Relaxed structures from a DFT study of CoCp2 adsorbed on Co(0001)

They can include metastable forms and reference structures, such as a clean host or a free molecule. Learned potentials proposed many of the starting structures, and made any amorphous part.

A slab (C10Co101H10, net moment 164.6 μB), relaxed in rev-vdW-DF2 with the first 50 atoms held:
121
Lattice="12.3913 0 0 -6.1956 10.7311 0 0 0 25" pbc="T T F"
Co 0 1.431 6
Co 2.478 1.431 6
Co 4.956 1.431 6
Co 7.435 1.431 6
Co 9.913 1.431 6
Co -1.239 3.577 6
Co 1.239 3.577 6
Co 3.717 3.577 6
Co 6.196 3.577 6
Co 8.674 3.577 6
Co -2.478 5.723 6
Co 0 5.723 6
Co 2.478 5.723 6
Co 4.957 5.723 6
Co 7.435 5.723 6
Co -3.717 7.87 6
Co -1.239 7.87 6
Co 1.239 7.87 6
Co 3.717 7.87 6
Co 6.196 7.87 6
Co -4.957 10.016 6
Co -2.478 10.016 6
Co 0 10.016 6
Co 2.478 10.016 6
Co 4.957 10.016 6
Co 1.239 0.715 8.001
Co 3.717 0.715 8.001
Co 6.196 0.715 8.001
Co 8.674 0.715 8.001
Co 11.152 0.715 8.001
Co 0 2.862 8.001
Co 2.478 2.862 8.001
Co 4.957 2.862 8.001
Co 7.435 2.862 8.001
Co 9.913 2.862 8.001
Co -1.239 5.008 8.001
Co 1.239 5.008 8.001
Co 3.717 5.008 8.001
Co 6.196 5.008 8.001
Co 8.674 5.008 8.001
Co -2.478 7.154 8.001
Co 0 7.154 8.001
Co 2.478 7.154 8.001
Co 4.957 7.154 8.001
Co 7.435 7.154 8.001
Co -3.717 9.3 8.001
Co -1.239 9.3 8.001
Co 1.239 9.3 8.001
Co 3.717 9.3 8.001
Co 6.196 9.3 8.001
Co 2.475 1.431 10.044
Co 4.956 1.433 10.04
Co 7.433 1.433 10.04
Co 9.913 1.431 10.044
Co -1.238 3.578 10.047
Co 1.235 3.578 10.047
Co 3.715 3.577 10.043
Co 6.195 3.579 10.045
Co 8.674 3.576 10.043
Co -2.479 5.718 10.036
Co 2.477 5.718 10.036
Co 4.956 5.723 10.046
Co 7.433 5.723 10.046
Co -3.723 7.87 10.033
Co 3.721 7.87 10.033
Co 6.195 7.871 10.043
Co -4.958 10.019 10.042
Co 4.955 10.019 10.042
Co -0.002 1.433 10.05
Co -0.002 5.732 10.052
Co -1.238 7.876 10.062
Co 1.235 7.876 10.062
Co -2.467 10.01 10.053
Co -0.001 10.011 10.072
Co 2.464 10.01 10.053
Co 1.236 0.717 11.99
Co 3.705 0.727 11.97
Co 8.682 0.727 11.971
Co 11.15 0.717 11.991
Co 6.194 0.758 11.975
Co -0.003 2.864 11.992
Co 2.475 2.863 11.989
Co 4.95 2.873 11.984
Co 7.438 2.873 11.985
Co 9.912 2.863 11.99
Co -1.247 5.003 11.985
Co 1.242 5.003 11.985
Co 3.718 5.002 11.987
Co 6.194 5.01 11.994
Co 8.669 5.003 11.988
Co -2.515 7.129 11.954
Co -0.003 7.144 12.022
Co 2.512 7.13 11.952
Co 4.962 7.155 11.986
Co 7.426 7.155 11.987
Co -3.735 9.3 11.966
Co 3.73 9.3 11.966
Co 6.193 9.303 11.988
Co -1.252 9.303 12.051
Co 1.246 9.303 12.054
C 0.006 8.489 13.777
H 0.011 7.374 13.934
C -1.17 9.253 14.294
C 1.175 9.266 14.294
H -2.181 8.861 14.391
H 2.19 8.886 14.393
C -0.721 10.526 14.802
C 0.711 10.534 14.802
H 4.829 0.609 15.124
H 7.544 0.625 15.124
Co 0.004 9.074 15.983
H 0.353 6.33 16.594
C 0.189 7.307 17.042
H -2.05 7.477 17.083
C -1.078 7.914 17.302
H 2.278 8.092 17.324
C 1.205 8.24 17.427
C -0.848 9.212 17.861
C 0.565 9.412 17.943
H -1.615 9.928 18.147
H 1.065 10.308 18.301

A slab (C10Co101H10, net moment 164.9 μB), relaxed in rev-vdW-DF2 with the first 50 atoms held:
121
Lattice="12.3913 0 0 -6.1956 10.7311 0 0 0 25" pbc="T T F"
Co 0 1.431 6
Co 2.478 1.431 6
Co 4.956 1.431 6
Co 7.435 1.431 6
Co 9.913 1.431 6
Co -1.239 3.577 6
Co 1.239 3.577 6
Co 3.717 3.577 6
Co 6.196 3.577 6
Co 8.674 3.577 6
Co -2.478 5.723 6
Co 0 5.723 6
Co 2.478 5.723 6
Co 4.957 5.723 6
Co 7.435 5.723 6
Co -3.717 7.87 6
Co -1.239 7.87 6
Co 1.239 7.87 6
Co 3.717 7.87 6
Co 6.196 7.87 6
Co -4.957 10.016 6
Co -2.478 10.016 6
Co 0 10.016 6
Co 2.478 10.016 6
Co 4.957 10.016 6
Co 1.239 0.715 8.001
Co 3.717 0.715 8.001
Co 6.196 0.715 8.001
Co 8.674 0.715 8.001
Co 11.152 0.715 8.001
Co 0 2.862 8.001
Co 2.478 2.862 8.001
Co 4.957 2.862 8.001
Co 7.435 2.862 8.001
Co 9.913 2.862 8.001
Co -1.239 5.008 8.001
Co 1.239 5.008 8.001
Co 3.717 5.008 8.001
Co 6.196 5.008 8.001
Co 8.674 5.008 8.001
Co -2.478 7.154 8.001
Co 0 7.154 8.001
Co 2.478 7.154 8.001
Co 4.957 7.154 8.001
Co 7.435 7.154 8.001
Co -3.717 9.3 8.001
Co -1.239 9.3 8.001
Co 1.239 9.3 8.001
Co 3.717 9.3 8.001
Co 6.196 9.3 8.001
Co 0 1.433 10.046
Co 2.475 1.433 10.046
Co -1.239 3.578 10.047
Co 1.238 3.578 10.05
Co 3.714 3.578 10.046
Co 6.193 3.58 10.042
Co 8.674 3.58 10.042
Co -2.479 5.724 10.048
Co -0.001 5.722 10.046
Co 2.476 5.722 10.046
Co 4.955 5.724 10.048
Co 7.434 5.725 10.048
Co -3.719 7.87 10.048
Co -1.242 7.868 10.042
Co 3.718 7.868 10.042
Co 6.195 7.87 10.048
Co -4.958 10.017 10.047
Co -2.482 10.017 10.042
Co 4.958 10.017 10.042
Co 4.958 1.43 10.051
Co 7.433 1.428 10.052
Co 9.909 1.43 10.05
Co 1.238 7.874 10.051
Co 0.001 10.017 10.052
Co 2.474 10.017 10.052
Co 1.237 0.717 11.991
Co 3.706 0.718 11.983
Co 6.182 0.722 12.004
Co 8.683 0.723 12.002
Co 11.158 0.719 11.983
Co -0.002 2.864 11.993
Co 2.475 2.864 11.992
Co 4.95 2.87 11.983
Co 7.434 2.874 11.972
Co 9.916 2.87 11.984
Co -1.241 5.009 11.992
Co 1.237 5.009 11.993
Co 3.715 5.009 11.992
Co 6.193 5.01 11.991
Co 8.673 5.01 11.991
Co -0.007 7.147 11.982
Co 2.479 7.148 11.982
Co -2.482 7.154 11.991
Co 4.955 7.154 11.991
Co 7.432 7.155 11.994
Co -3.721 9.302 11.99
Co -1.253 9.296 11.972
Co 1.236 9.29 12.006
Co 3.726 9.297 11.971
Co 6.195 9.302 11.99
C 1.366 9.479 14.735
C 0.109 10.172 14.73
C 6.574 0.851 14.766
C 8 1.029 14.777
H 5.831 1.643 14.823
H 8.524 1.98 14.839
H 1.5 8.4 14.771
H -0.876 9.71 14.758
H 3.481 10.254 14.799
C 2.414 10.461 14.755
Co 1.206 10.663 16.411
H 1.588 8.363 18.003
H -0.839 9.562 18.017
H 3.48 10.299 18.044
C 6.526 0.751 18.087
C 7.936 0.992 18.096
H 5.749 1.511 18.07
H 8.418 1.965 18.087
C 1.405 9.433 18.052
C 0.123 10.067 18.059
C 2.405 10.456 18.073

A slab (C10Co101H10, net moment 164.9 μB), relaxed in rev-vdW-DF2 with the first 50 atoms held:
121
Lattice="12.3913 0 0 -6.1956 10.7311 0 0 0 25" pbc="T T F"
Co 0 1.431 6
Co 2.478 1.431 6
Co 4.956 1.431 6
Co 7.435 1.431 6
Co 9.913 1.431 6
Co -1.239 3.577 6
Co 1.239 3.577 6
Co 3.717 3.577 6
Co 6.196 3.577 6
Co 8.674 3.577 6
Co -2.478 5.723 6
Co 0 5.723 6
Co 2.478 5.723 6
Co 4.957 5.723 6
Co 7.435 5.723 6
Co -3.717 7.87 6
Co -1.239 7.87 6
Co 1.239 7.87 6
Co 3.717 7.87 6
Co 6.196 7.87 6
Co -4.957 10.016 6
Co -2.478 10.016 6
Co 0 10.016 6
Co 2.478 10.016 6
Co 4.957 10.016 6
Co 1.239 0.715 8.001
Co 3.717 0.715 8.001
Co 6.196 0.715 8.001
Co 8.674 0.715 8.001
Co 11.152 0.715 8.001
Co 0 2.862 8.001
Co 2.478 2.862 8.001
Co 4.957 2.862 8.001
Co 7.435 2.862 8.001
Co 9.913 2.862 8.001
Co -1.239 5.008 8.001
Co 1.239 5.008 8.001
Co 3.717 5.008 8.001
Co 6.196 5.008 8.001
Co 8.674 5.008 8.001
Co -2.478 7.154 8.001
Co 0 7.154 8.001
Co 2.478 7.154 8.001
Co 4.957 7.154 8.001
Co 7.435 7.154 8.001
Co -3.717 9.3 8.001
Co -1.239 9.3 8.001
Co 1.239 9.3 8.001
Co 3.717 9.3 8.001
Co 6.196 9.3 8.001
Co -0.003 1.432 10.046
Co 2.477 1.434 10.044
Co 4.957 1.432 10.046
Co 7.434 1.431 10.049
Co 9.911 1.431 10.049
Co -1.24 3.576 10.045
Co 1.238 3.578 10.048
Co 3.716 3.578 10.048
Co 6.195 3.576 10.046
Co 8.673 3.576 10.046
Co -2.479 5.726 10.047
Co 0.001 5.723 10.044
Co 2.477 5.724 10.048
Co 4.953 5.723 10.044
Co 7.432 5.726 10.046
Co -1.242 7.869 10.047
Co 1.24 7.871 10.045
Co 3.715 7.871 10.046
Co 6.196 7.868 10.046
Co -4.955 10.016 10.047
Co -2.482 10.017 10.047
Co 0.001 10.017 10.046
Co 2.477 10.017 10.049
Co 4.953 10.018 10.046
Co -3.719 7.87 10.056
Co 1.235 0.724 11.982
Co 3.718 0.726 11.983
Co 6.194 0.718 11.992
Co 8.671 0.717 11.993
Co 11.15 0.718 11.992
Co -0.003 2.862 11.992
Co 2.476 2.864 11.992
Co 4.955 2.863 11.992
Co 7.431 2.862 11.992
Co 9.911 2.862 11.992
Co -1.237 5.003 11.981
Co 1.237 5.009 11.992
Co 3.714 5.009 11.992
Co 6.187 5.003 11.983
Co 8.67 5 11.976
Co -2.47 7.149 11.999
Co 7.422 7.148 11.997
Co 0.006 7.154 11.981
Co 2.476 7.156 11.992
Co 4.947 7.153 11.982
Co -3.718 9.315 11.998
Co -1.234 9.307 11.977
Co 1.238 9.302 11.992
Co 3.714 9.301 11.992
Co 6.187 9.305 11.976
H 8.048 5.654 14.82
H -1.787 6.565 14.8
C 8.354 6.698 14.783
C -2.685 7.179 14.77
C 7.479 7.835 14.811
C -2.725 8.614 14.773
C -4.101 9.019 14.807
H -1.863 9.277 14.801
H 6.393 7.805 14.869
H -4.464 10.043 14.862
Co -3.665 7.854 16.446
H -1.731 6.542 18.025
H 8.114 5.622 18.06
C 8.417 6.665 18.098
C -2.629 7.151 18.079
H 6.453 7.76 18.117
C 7.539 7.794 18.127
C -2.675 8.581 18.099
C -4.049 8.978 18.128
H -1.818 9.248 18.064
H -4.419 10 18.119

A slab (C10Co101H10, net moment 165 μB), relaxed in rev-vdW-DF2 with the first 50 atoms held:
121
Lattice="12.3913 0 0 -6.1956 10.7311 0 0 0 25" pbc="T T F"
Co 0 1.431 6
Co 2.478 1.431 6
Co 4.956 1.431 6
Co 7.435 1.431 6
Co 9.913 1.431 6
Co -1.239 3.577 6
Co 1.239 3.577 6
Co 3.717 3.577 6
Co 6.196 3.577 6
Co 8.674 3.577 6
Co -2.478 5.723 6
Co 0 5.723 6
Co 2.478 5.723 6
Co 4.957 5.723 6
Co 7.435 5.723 6
Co -3.717 7.87 6
Co -1.239 7.87 6
Co 1.239 7.87 6
Co 3.717 7.87 6
Co 6.196 7.87 6
Co -4.957 10.016 6
Co -2.478 10.016 6
Co 0 10.016 6
Co 2.478 10.016 6
Co 4.957 10.016 6
Co 1.239 0.715 8.001
Co 3.717 0.715 8.001
Co 6.196 0.715 8.001
Co 8.674 0.715 8.001
Co 11.152 0.715 8.001
Co 0 2.862 8.001
Co 2.478 2.862 8.001
Co 4.957 2.862 8.001
Co 7.435 2.862 8.001
Co 9.913 2.862 8.001
Co -1.239 5.008 8.001
Co 1.239 5.008 8.001
Co 3.717 5.008 8.001
Co 6.196 5.008 8.001
Co 8.674 5.008 8.001
Co -2.478 7.154 8.001
Co 0 7.154 8.001
Co 2.478 7.154 8.001
Co 4.957 7.154 8.001
Co 7.435 7.154 8.001
Co -3.717 9.3 8.001
Co -1.239 9.3 8.001
Co 1.239 9.3 8.001
Co 3.717 9.3 8.001
Co 6.196 9.3 8.001
Co -0.002 1.432 10.05
Co 2.474 1.433 10.045
Co 4.956 1.433 10.041
Co 7.435 1.433 10.045
Co 9.913 1.432 10.049
Co -1.241 3.578 10.05
Co 1.238 3.578 10.05
Co 3.715 3.579 10.048
Co 6.195 3.579 10.048
Co 8.673 3.578 10.049
Co -2.48 5.723 10.049
Co -0.002 5.723 10.048
Co 2.477 5.724 10.05
Co 4.955 5.724 10.05
Co 7.433 5.724 10.05
Co -3.719 7.869 10.048
Co -1.241 7.868 10.044
Co 1.239 7.868 10.044
Co 3.717 7.87 10.049
Co 6.194 7.87 10.05
Co -4.959 10.017 10.048
Co -2.482 10.016 10.041
Co -0.001 10.016 10.039
Co 2.479 10.018 10.045
Co 4.956 10.016 10.05
Co 1.238 0.716 11.993
Co 3.715 0.716 11.977
Co 6.194 0.715 11.98
Co 8.669 0.717 11.992
Co 11.149 0.716 11.994
Co -0.003 2.863 11.993
Co 2.477 2.861 11.993
Co 4.955 2.86 11.988
Co 7.431 2.86 11.993
Co 9.909 2.862 11.994
Co -1.242 5.011 11.994
Co 1.236 5.01 11.993
Co 3.715 5.008 11.993
Co 6.193 5.007 11.993
Co 8.672 5.009 11.994
Co -2.48 7.158 11.992
Co -0.003 7.157 11.987
Co 2.474 7.157 11.993
Co 4.954 7.156 11.992
Co 7.434 7.156 11.993
Co -3.718 9.302 11.99
Co -1.243 9.304 11.979
Co 1.236 9.303 11.977
Co 3.713 9.303 11.993
Co 6.194 9.302 11.993
H 3.521 0.027 14.639
H 5.64 1.684 14.691
H -0.755 8.235 14.659
H 1.366 9.891 14.662
C 3.974 0.445 15.541
C -0.228 8.582 15.55
C 5.102 1.323 15.569
C 0.899 9.46 15.55
Co -0.668 10.311 16.567
C 3.594 0.167 16.891
C 5.421 1.589 16.937
C -0.567 8.296 16.909
C 1.26 9.718 16.91
H -1.4 7.68 17.239
H -3.407 10.237 17.2
H 2.061 10.374 17.24
H 6.249 2.2 17.288
C 4.49 0.872 17.757
C 0.352 9 17.753
H 4.484 0.845 18.844
H 0.343 9.011 18.84
